Relaxed structures from a DFT study of a free-standing (011) film of 8 cation layers cut from monoclinic (P21/c) ZrO2; with 1 NH3 taken up on each face per 38 Å² cell

They can include metastable forms, forms that only their symmetry keeps from distorting, and reference structures, such as a clean host or a free molecule. Many lattices were held, and may come from another functional. Learned potentials proposed many of the starting structures, and made any amorphous part.

A film (6 H, 2 N, 32 O and 16 Zr atoms), relaxed in r2SCAN+rVV10:
56
Lattice="5.1297 0 0 0.84 7.3948 0 0 0 32.5" pbc="T T F"
H 2.366 4.654 7.007
O 2.636 4.535 7.914
H 4.152 6.659 8.605
H 4.084 0.704 8.737
N 3.392 0.103 9.174
O 0.768 2.868 9.757
Zr 2.212 4.435 9.822
O 1.617 6.527 9.926
Zr 1.757 1.072 10.185
O 3.136 2.604 10.463
O 3.975 5.021 10.698
Zr 5.174 6.571 11.274
O 0.186 1.116 11.643
Zr 4.732 3.171 11.584
O 1.144 4.671 11.732
O 2.622 0.283 11.883
O 3.508 3.698 13.174
O 5.787 6.586 13.36
Zr 1.374 0.698 13.492
O 0.736 2.751 13.536
Zr 1.803 4.698 13.777
O 3.006 6.273 14.296
O 3.086 1.265 14.498
Zr 4.28 2.835 15.005
O 5.363 4.786 15.271
Zr 4.703 6.828 15.329
O 0.3 0.923 15.431
O 2.584 3.852 15.596
O 3.49 7.333 16.901
O 4.933 2.868 17.067
Zr 1.371 4.357 17.168
O 5.84 6.399 17.226
Zr 0.954 0.956 17.492
O 2.148 2.526 17.999
O 3.068 4.913 18.203
Zr 4.271 6.487 18.72
O 4.498 1.041 18.961
Zr 3.859 3.093 19.007
O 5.416 4.599 19.138
O 1.726 0.093 19.323
O 2.611 3.507 20.615
O 4.93 6.515 20.765
Zr 0.501 0.62 20.914
O 5.047 2.675 20.856
Zr 0.899 4.614 21.225
O 2.099 6.164 21.8
O 2.097 1.186 22.034
Zr 3.476 2.716 22.313
O 4.456 4.658 22.572
O 4.466 0.921 22.741
Zr 3.861 6.749 22.676
N 1.841 3.688 23.324
H 1.149 3.087 23.761
H 1.922 4.526 23.893
O 3.434 6.652 24.583
H 3.701 6.546 25.493

A film (6 H, 2 N, 32 O and 16 Zr atoms), relaxed in r2SCAN+rVV10:
56
Lattice="5.1297 0 0 0.84 7.3948 0 0 0 32.3" pbc="T T F"
H 3.392 4.877 7.023
N 3.628 4.873 8.007
H 4.398 4.216 8.159
H 3.957 5.82 8.28
O 3.376 0.027 9.346
O 0.816 3 9.53
O 1.611 6.495 9.744
Zr 2.202 4.477 9.866
Zr 1.856 1.058 10.026
O 3.166 2.665 10.33
O 3.942 5.031 10.779
Zr 5.124 6.675 11.071
O 0.251 1.159 11.474
Zr 4.738 3.185 11.523
O 1.164 4.669 11.649
O 2.655 0.399 11.803
O 3.467 3.629 13.079
O 5.789 6.627 13.244
Zr 1.358 0.718 13.377
O 0.711 2.761 13.45
Zr 1.804 4.73 13.697
O 3.035 6.284 14.12
O 3.036 1.28 14.47
Zr 4.261 2.834 14.917
O 5.365 4.794 15.163
Zr 4.698 6.834 15.215
O 0.283 0.919 15.331
O 2.61 3.932 15.509
O 3.452 7.255 16.79
O 4.939 2.872 16.968
Zr 1.364 4.352 17.084
O 5.826 6.392 17.136
Zr 0.961 0.958 17.382
O 2.186 2.512 17.828
O 3.026 4.903 18.179
Zr 4.258 6.458 18.601
O 4.51 1.031 18.848
Zr 3.864 3.075 18.922
O 5.402 4.559 19.055
O 1.754 0.163 19.22
O 2.566 3.39 20.496
O 4.896 6.517 20.649
Zr 0.483 0.606 20.776
O 4.97 2.632 20.824
Zr 0.936 4.51 21.228
O 2.118 6.154 21.52
O 2.053 1.126 21.97
Zr 3.365 2.732 22.273
Zr 3.859 6.709 22.432
O 4.45 4.69 22.554
O 4.404 0.791 22.768
O 1.845 3.763 22.953
H 2.107 5.359 24.017
H 1.665 6.962 24.147
N 2.435 6.305 24.293
H 2.673 6.297 25.277
